Relaxed structures: CaAlSiN3

In CaAlSiN3, every Ca atom was replaced by Mg, Zn, Cd or Ba. Each began in the structure of CaAlSiN3, and the atoms and the lattice relaxed within its symmetry.

CaAlSiN3 (P21), relaxed in MS-B86bl (VASP):
{"group": "P2_1", "cell": {"a": 5.695, "b": 5.082, "c": 5.703, "beta": 119.64}, "sites": [["Al", "2a", 0.1687, 0.971, 0.6526], ["Ca", "2a", 0.1919, 0.5013, 0.0063], ["N", "2a", 0.1734, 0.6093, 0.5804], ["N", "2a", 0.2632, 0.0069, 0.0168], ["N", "2a", 0.4187, 0.1342, 0.5642], ["Si", "2a", 0.4827, 0.4749, 0.6494]]}

CaAlSiN3 (P21), relaxed in HSEsol (our DFT code):
{"group": "P2_1", "cell": {"a": 5.617, "b": 5.007, "c": 5.637, "beta": 119.58}, "sites": [["Al", "2a", 0.1682, 0.9714, 0.6533], ["Ca", "2a", 0.1905, 0.503, 0.0055], ["N", "2a", 0.1744, 0.6075, 0.5852], ["N", "2a", 0.2587, 0.0093, 0.0167], ["N", "2a", 0.4227, 0.132, 0.5687], ["Si", "2a", 0.4839, 0.4744, 0.6502]]}

MgAlSiN3 (P21), relaxed in PBEsol (our DFT code):
{"group": "P2_1", "cell": {"a": 5.458, "b": 4.909, "c": 5.472, "beta": 119.92}, "sites": [["Al", "2a", 0.1698, 0.973, 0.6656], ["Mg", "2a", 0.1708, 0.4872, 0.0008], ["N", "2a", 0.1801, 0.5909, 0.6322], ["N", "2a", 0.2147, 0.0557, 0.0177], ["N", "2a", 0.4685, 0.1155, 0.6171], ["Si", "2a", 0.4953, 0.4753, 0.6615]]}

MgAlSiN3 (P21), relaxed in r2SCAN (our DFT code):
{"group": "P2_1", "cell": {"a": 5.447, "b": 4.903, "c": 5.459, "beta": 119.91}, "sites": [["Al", "2a", 0.1696, 0.9726, 0.6655], ["Mg", "2a", 0.1708, 0.4875, 0.0008], ["N", "2a", 0.1802, 0.5911, 0.6319], ["N", "2a", 0.2153, 0.0554, 0.0178], ["N", "2a", 0.4681, 0.1158, 0.6167], ["Si", "2a", 0.4952, 0.4752, 0.6615]]}

MgAlSiN3 (P21), relaxed in MS-B86bl (VASP):
{"group": "P2_1", "cell": {"a": 5.482, "b": 4.933, "c": 5.494, "beta": 119.92}, "sites": [["Al", "2a", 0.4956, 0.5273, 0.6656], ["Mg", "2a", 0.1703, 0.5127, 0.9992], ["N", "2a", 0.1484, 0.3838, 0.616], ["N", "2a", 0.1979, 0.9452, 0.9821], ["N", "2a", 0.4511, 0.9088, 0.6312], ["Si", "2a", 0.1662, 0.0245, 0.6613]]}

MgAlSiN3 (P21), relaxed in r2SCAN+rVV10 (our DFT code):
{"group": "P2_1", "cell": {"a": 5.44, "b": 4.896, "c": 5.453, "beta": 119.91}, "sites": [["Al", "2a", 0.1696, 0.9727, 0.6655], ["Mg", "2a", 0.1708, 0.4877, 0.0008], ["N", "2a", 0.1802, 0.591, 0.6322], ["N", "2a", 0.2149, 0.0556, 0.0177], ["N", "2a", 0.4684, 0.1155, 0.617], ["Si", "2a", 0.4953, 0.4751, 0.6616]]}

MgAlSiN3 (P21), relaxed in HSEsol (our DFT code):
{"group": "P2_1", "cell": {"a": 5.423, "b": 4.871, "c": 5.436, "beta": 119.9}, "sites": [["Al", "2a", 0.1697, 0.9732, 0.6656], ["Mg", "2a", 0.1708, 0.4879, 0.0008], ["N", "2a", 0.1803, 0.5907, 0.6321], ["N", "2a", 0.2152, 0.0553, 0.0179], ["N", "2a", 0.4684, 0.1154, 0.6168], ["Si", "2a", 0.4952, 0.4752, 0.6614]]}

ZnAlSiN3 (P21), relaxed in PBEsol (our DFT code):
{"group": "P2_1", "cell": {"a": 5.361, "b": 4.977, "c": 5.369, "beta": 119.87}, "sites": [["Al", "2a", 0.4985, 0.5287, 0.6688], ["N", "2a", 0.1496, 0.3811, 0.627], ["N", "2a", 0.1878, 0.9332, 0.9816], ["N", "2a", 0.4595, 0.9066, 0.6404], ["Si", "2a", 0.1648, 0.0239, 0.6619], ["Zn", "2a", 0.168, 0.5289, 0.0023]]}

ZnAlSiN3 (P21), relaxed in r2SCAN (our DFT code):
{"group": "P2_1", "cell": {"a": 5.365, "b": 4.968, "c": 5.373, "beta": 119.88}, "sites": [["Al", "2a", 0.4978, 0.5287, 0.6682], ["N", "2a", 0.1493, 0.3806, 0.6247], ["N", "2a", 0.1906, 0.9351, 0.9817], ["N", "2a", 0.4576, 0.9061, 0.6382], ["Si", "2a", 0.1652, 0.0239, 0.6616], ["Zn", "2a", 0.1675, 0.528, 0.0025]]}

ZnAlSiN3 (P21), relaxed in MS-B86bl (VASP):
{"group": "P2_1", "cell": {"a": 5.398, "b": 5.003, "c": 5.407, "beta": 119.9}, "sites": [["Al", "2a", 0.4967, 0.5285, 0.6677], ["N", "2a", 0.1487, 0.3793, 0.6234], ["N", "2a", 0.1924, 0.9356, 0.9819], ["N", "2a", 0.4578, 0.9055, 0.6378], ["Si", "2a", 0.1658, 0.0231, 0.6612], ["Zn", "2a", 0.1635, 0.5305, 0.0006]]}

ZnAlSiN3 (P21), relaxed in r2SCAN+rVV10 (our DFT code):
{"group": "P2_1", "cell": {"a": 5.356, "b": 4.961, "c": 5.364, "beta": 119.88}, "sites": [["Al", "2a", 0.4979, 0.5287, 0.6682], ["N", "2a", 0.1494, 0.3809, 0.6251], ["N", "2a", 0.1902, 0.9348, 0.9818], ["N", "2a", 0.458, 0.9061, 0.6386], ["Si", "2a", 0.1652, 0.024, 0.6617], ["Zn", "2a", 0.1676, 0.5278, 0.0024]]}

ZnAlSiN3 (P21), relaxed in HSEsol (our DFT code):
{"group": "P2_1", "cell": {"a": 5.337, "b": 4.937, "c": 5.345, "beta": 119.89}, "sites": [["Al", "2a", 0.4981, 0.5284, 0.6684], ["N", "2a", 0.1492, 0.3813, 0.6256], ["N", "2a", 0.1894, 0.9345, 0.9816], ["N", "2a", 0.4585, 0.9068, 0.6393], ["Si", "2a", 0.165, 0.024, 0.6618], ["Zn", "2a", 0.1678, 0.5275, 0.0021]]}

CdAlSiN3 (P21), relaxed in PBEsol (our DFT code):
{"group": "P2_1", "cell": {"a": 5.555, "b": 5.065, "c": 5.565, "beta": 119.83}, "sites": [["Al", "2a", 0.4893, 0.5292, 0.6622], ["Cd", "2a", 0.1725, 0.5183, 0.0043], ["N", "2a", 0.1478, 0.3731, 0.598], ["N", "2a", 0.2209, 0.9604, 0.9817], ["N", "2a", 0.4319, 0.8971, 0.6074], ["Si", "2a", 0.1658, 0.0243, 0.6532]]}

CdAlSiN3 (P21), relaxed in r2SCAN (our DFT code):
{"group": "P2_1", "cell": {"a": 5.566, "b": 5.054, "c": 5.576, "beta": 119.85}, "sites": [["Al", "2a", 0.4882, 0.5292, 0.6611], ["Cd", "2a", 0.172, 0.5162, 0.0041], ["N", "2a", 0.1472, 0.3726, 0.5942], ["N", "2a", 0.2251, 0.9637, 0.9817], ["N", "2a", 0.4289, 0.8965, 0.604], ["Si", "2a", 0.1663, 0.0243, 0.6525]]}

CdAlSiN3 (P21), relaxed in MS-B86bl (VASP):
{"group": "P2_1", "cell": {"a": 5.598, "b": 5.089, "c": 5.607, "beta": 119.84}, "sites": [["Al", "2a", 0.4881, 0.5293, 0.6615], ["Cd", "2a", 0.1724, 0.5174, 0.0048], ["N", "2a", 0.1473, 0.3719, 0.5936], ["N", "2a", 0.226, 0.9639, 0.9815], ["N", "2a", 0.4279, 0.8959, 0.6026], ["Si", "2a", 0.166, 0.0241, 0.652]]}

CdAlSiN3 (P21), relaxed in r2SCAN+rVV10 (our DFT code):
{"group": "P2_1", "cell": {"a": 5.556, "b": 5.045, "c": 5.566, "beta": 119.85}, "sites": [["Al", "2a", 0.4883, 0.5292, 0.6612], ["Cd", "2a", 0.172, 0.516, 0.004], ["N", "2a", 0.1473, 0.3729, 0.5946], ["N", "2a", 0.2248, 0.9634, 0.9819], ["N", "2a", 0.4293, 0.8966, 0.6043], ["Si", "2a", 0.1663, 0.0245, 0.6526]]}

CdAlSiN3 (P21), relaxed in HSEsol (our DFT code):
{"group": "P2_1", "cell": {"a": 5.523, "b": 5.025, "c": 5.534, "beta": 119.85}, "sites": [["Al", "2a", 0.4893, 0.529, 0.6619], ["Cd", "2a", 0.1727, 0.5172, 0.0038], ["N", "2a", 0.1475, 0.3734, 0.5974], ["N", "2a", 0.2212, 0.9611, 0.9816], ["N", "2a", 0.4316, 0.8974, 0.6074], ["Si", "2a", 0.1659, 0.0243, 0.6534]]}

BaAlSiN3 (P21), relaxed in PBEsol (our DFT code):
{"group": "P2_1", "cell": {"a": 5.748, "b": 5.219, "c": 5.758, "beta": 118.56}, "sites": [["Al", "2a", 0.4646, 0.4731, 0.8186], ["Ba", "2a", 0.1756, 0.4806, 0.1757], ["N", "2a", 0.1307, 0.6532, 0.6149], ["N", "2a", 0.3128, 0.9811, 0.331], ["N", "2a", 0.3665, 0.1307, 0.845], ["Si", "2a", 0.1757, 0.979, 0.5374]]}

BaAlSiN3 (P21), relaxed in r2SCAN (our DFT code):
{"group": "P2_1", "cell": {"a": 5.762, "b": 5.233, "c": 5.766, "beta": 118.5}, "sites": [["Al", "2a", 0.4645, 0.473, 0.8179], ["Ba", "2a", 0.1752, 0.4801, 0.1746], ["N", "2a", 0.1302, 0.6532, 0.6136], ["N", "2a", 0.3146, 0.9814, 0.3334], ["N", "2a", 0.3674, 0.1305, 0.8453], ["Si", "2a", 0.1764, 0.9794, 0.538]]}

BaAlSiN3 (P21), relaxed in MS-B86bl (VASP):
{"group": "P2_1", "cell": {"a": 5.787, "b": 5.255, "c": 5.795, "beta": 118.52}, "sites": [["Al", "2a", 0.4651, 0.4727, 0.8183], ["Ba", "2a", 0.1763, 0.4808, 0.1765], ["N", "2a", 0.1307, 0.6529, 0.6133], ["N", "2a", 0.3126, 0.9821, 0.3313], ["N", "2a", 0.368, 0.1298, 0.8447], ["Si", "2a", 0.176, 0.9792, 0.5373]]}

BaAlSiN3 (P21), relaxed in r2SCAN+rVV10 (our DFT code):
{"group": "P2_1", "cell": {"a": 5.75, "b": 5.222, "c": 5.752, "beta": 118.5}, "sites": [["Al", "2a", 0.4642, 0.4731, 0.8178], ["Ba", "2a", 0.1747, 0.4798, 0.1737], ["N", "2a", 0.1302, 0.6534, 0.6145], ["N", "2a", 0.315, 0.981, 0.3337], ["N", "2a", 0.3666, 0.1311, 0.8457], ["Si", "2a", 0.1763, 0.9793, 0.5382]]}

BaAlSiN3 (P21), relaxed in HSEsol (our DFT code):
{"group": "P2_1", "cell": {"a": 5.715, "b": 5.193, "c": 5.724, "beta": 118.54}, "sites": [["Al", "2a", 0.4646, 0.4731, 0.8185], ["Ba", "2a", 0.1755, 0.4802, 0.1754], ["N", "2a", 0.1303, 0.6535, 0.6145], ["N", "2a", 0.3136, 0.9809, 0.3322], ["N", "2a", 0.3665, 0.1308, 0.845], ["Si", "2a", 0.1757, 0.9791, 0.5377]]}
